Relaxed point defects in SbPO5 (C2/c)

Each is one defect in a periodic cell, named by the atoms that it adds and removes. Nearby atoms may have rearranged, and its site needn't be the most stable one. Unless it was free, the lattice is the bulk crystal's, which may come from another functional.

One interstitial H atom (HO50P10Sb10, charge +1), loosely relaxed in r2SCAN+rVV10:
71
Lattice="-6.4723 -4.0293 6.2841 -7.0195 -4.0293 -6.3828 3.0993 -8.0585 -6.3088" pbc="T T T"
P -4.701 -10.737 -11.111
O -3.964 -11.645 -10.121
O -7.012 -12.52 -8.911
O -3.631 -8.505 -8.912
O -1.9 -10.294 -8.725
O -6.236 -8.798 -7.974
P -6.26 -13.429 -7.949
P -2.898 -9.41 -7.93
O 0.475 -8.802 -7.912
O -3.902 -10.317 -7.204
O -5.514 -12.583 -6.923
O -2.131 -8.559 -6.926
Sb -7.02 -8.04 -6.412
Sb -3.668 -12.081 -6.313
Sb -0.284 -8.051 -6.332
O -8.531 -11.606 -5.837
O 1.589 -7.555 -5.757
O -5.166 -7.515 -5.813
O -6.772 -9.833 -5.584
O -10.077 -13.9 -5.533
O -0.031 -9.836 -5.499
O -3.408 -5.743 -5.473
H -8.609 -14.632 -5.197
O -4.436 -11.309 -4.759
P -7.78 -10.721 -4.836
O -7.768 -7.282 -4.825
O -1.044 -7.295 -4.756
P -4.43 -6.674 -4.781
O -8.786 -9.834 -4.089
O -2.049 -9.847 -3.987
O -5.447 -5.791 -4.027
O 1.332 -5.801 -4
O -7.05 -11.624 -3.846
O -3.684 -7.572 -3.806
Sb -8.553 -8.044 -3.264
Sb -5.21 -12.069 -3.189
Sb -1.832 -8.046 -3.186
Sb -5.255 -4.064 -3.118
O -6.718 -8.468 -2.578
O -3.38 -4.469 -2.635
O -11.725 -10.258 -2.466
O -4.989 -10.269 -2.389
O -8.37 -6.258 -2.407
O -1.615 -6.235 -2.395
O -9.318 -8.85 -1.703
P -5.985 -9.397 -1.612
O -2.62 -8.798 -1.607
P -2.609 -5.355 -1.629
O -6.016 -4.827 -1.571
O -7.001 -10.287 -0.878
O -10.382 -6.273 -0.895
O -3.615 -6.234 -0.869
O -0.24 -2.214 -0.844
O -11.95 -8.53 -0.676
O -1.856 -4.456 -0.654
O -5.215 -8.56 -0.585
Sb -10.08 -8.086 -0.159
Sb -3.374 -8.027 -0.035
O -4.907 -3.532 0.549
O -8.317 -7.564 0.552
O -6.525 -5.817 0.813
O -11.011 -7.255 1.45
O -4.123 -7.297 1.551
P -7.538 -6.699 1.552
P -4.144 -2.663 1.552
O -8.539 -5.824 2.32
O -6.785 -7.618 2.508
O -3.391 -3.564 2.53
Sb -4.925 -8.036 3.12
O -6.454 -4.44 3.738
P -5.706 -5.361 4.693

One interstitial H atom (HO50P10Sb10, charge -1), loosely relaxed in r2SCAN+rVV10:
71
Lattice="-6.4723 -4.0293 6.2841 -7.0195 -4.0293 -6.3828 3.0993 -8.0585 -6.3088" pbc="T T T"
P -4.671 -10.745 -11.103
O -3.877 -11.641 -10.155
O -3.527 -8.477 -9.028
O -7.016 -12.547 -8.936
O -1.756 -10.259 -8.764
P -6.252 -13.437 -7.961
P -2.813 -9.4 -8.044
O -6.213 -8.805 -7.945
O 0.435 -8.828 -7.794
O -3.871 -10.364 -7.505
O -5.496 -12.545 -6.975
O -2.178 -8.579 -6.925
Sb -3.62 -12.059 -6.443
Sb -7.021 -8.014 -6.396
Sb -0.314 -8.024 -6.29
O -8.586 -11.541 -5.879
O -5.153 -7.603 -5.758
O 1.553 -7.597 -5.663
O -10.179 -13.87 -5.601
H -5.16 -10.386 -5.467
O -6.805 -9.83 -5.539
O -3.352 -5.854 -5.511
O -0.078 -9.814 -5.417
O -4.357 -10.883 -5.112
P -7.912 -10.68 -4.805
O -7.778 -7.245 -4.819
P -4.398 -6.706 -4.776
O -1.094 -7.29 -4.718
O -8.94 -9.689 -4.232
O -2.106 -9.854 -3.953
O -5.4 -5.812 -4.038
O 1.378 -5.854 -3.902
O -3.688 -7.596 -3.758
O -7.307 -11.504 -3.723
Sb -11.897 -12.091 -3.252
Sb -8.577 -8.018 -3.252
Sb -5.238 -12.169 -3.171
Sb -1.849 -8.066 -3.151
Sb -5.134 -4.011 -3.235
O -6.767 -8.514 -2.607
O -3.311 -4.521 -2.634
O -11.613 -10.352 -2.375
O -8.332 -6.226 -2.427
O -4.976 -10.217 -2.258
O -1.573 -6.277 -2.325
O -9.352 -8.824 -1.701
P -6.002 -9.365 -1.573
O -2.625 -8.808 -1.581
P -2.584 -5.376 -1.603
O -5.892 -4.801 -1.648
O -10.335 -6.283 -0.906
O -3.612 -6.229 -0.854
O -0.202 -2.228 -0.877
O -7.01 -10.221 -0.771
O -11.877 -8.652 -0.556
O -5.301 -8.398 -0.589
O -1.841 -4.463 -0.632
Sb -10.041 -8.09 -0.084
Sb -3.423 -8.035 -0.032
O -8.163 -7.607 0.38
O -4.907 -3.549 0.588
O -6.622 -5.691 0.898
O -10.853 -7.318 1.46
P -7.543 -6.781 1.538
O -4.121 -7.277 1.56
P -4.183 -2.656 1.6
O -6.665 -7.717 2.379
O -8.611 -6.221 2.411
O -3.426 -3.522 2.599
O -6.222 -4.43 3.755
P -5.594 -5.381 4.715

One interstitial H atom (HO50P10Sb10, atomic moments summing to 0.9 μB), loosely relaxed in r2SCAN+rVV10:
71
Lattice="-6.4723 -4.0293 6.2841 -7.0195 -4.0293 -6.3828 3.0993 -8.0585 -6.3088" pbc="T T T"
P -4.679 -10.72 -11.111
O -3.9 -11.6 -10.137
O -3.576 -8.501 -8.973
O -7.016 -12.536 -8.949
O -1.815 -10.275 -8.72
P -6.248 -13.431 -7.985
P -2.838 -9.394 -7.983
O -6.226 -8.809 -7.956
O 0.455 -8.879 -7.791
O -3.874 -10.317 -7.312
O -5.472 -12.55 -7.006
O -2.146 -8.541 -6.926
Sb -7.008 -8.033 -6.399
Sb -0.298 -8.033 -6.282
O -8.562 -11.554 -5.868
O -5.152 -7.603 -5.773
O 1.566 -7.578 -5.692
O -10.168 -13.855 -5.595
O -6.749 -9.856 -5.522
O -3.377 -5.834 -5.55
O -0.063 -9.819 -5.416
H -5.186 -10.551 -5.296
O -4.47 -11.172 -4.968
P -7.848 -10.723 -4.806
O -7.781 -7.289 -4.823
P -4.404 -6.693 -4.797
O -1.087 -7.281 -4.725
O -8.856 -9.776 -4.144
O -5.413 -5.791 -4.075
O -2.106 -9.853 -3.97
O 1.342 -5.821 -3.948
O -7.177 -11.604 -3.783
O -3.684 -7.57 -3.776
Sb -5.144 -4.003 -3.255
Sb -11.918 -12.08 -3.249
Sb -1.851 -8.054 -3.154
Sb -8.578 -8.032 -3.25
Sb -5.237 -12.133 -3.095
O -6.754 -8.501 -2.6
O -3.315 -4.48 -2.611
O -8.342 -6.233 -2.454
O -11.639 -10.318 -2.399
O -4.959 -10.208 -2.328
O -1.586 -6.263 -2.338
O -9.335 -8.811 -1.682
O -5.906 -4.806 -1.686
P -5.993 -9.367 -1.591
O -2.63 -8.8 -1.591
P -2.591 -5.369 -1.603
O -10.332 -6.265 -0.915
O -3.62 -6.228 -0.856
O -6.988 -10.266 -0.834
O -0.198 -2.222 -0.85
O -11.917 -8.552 -0.648
O -5.28 -8.447 -0.588
O -1.834 -4.49 -0.608
Sb -6.701 -4.037 -0.153
Sb -10.068 -8.064 -0.092
Sb -3.406 -8.029 -0.034
O -8.199 -7.59 0.455
O -4.914 -3.532 0.567
O -6.524 -5.748 0.808
O -10.837 -7.287 1.469
P -7.515 -6.712 1.512
O -4.132 -7.279 1.561
P -4.179 -2.662 1.592
O -8.564 -5.925 2.277
O -6.727 -7.6 2.474
O -3.431 -3.559 2.572
O -6.332 -4.485 3.695
P -5.631 -5.377 4.701
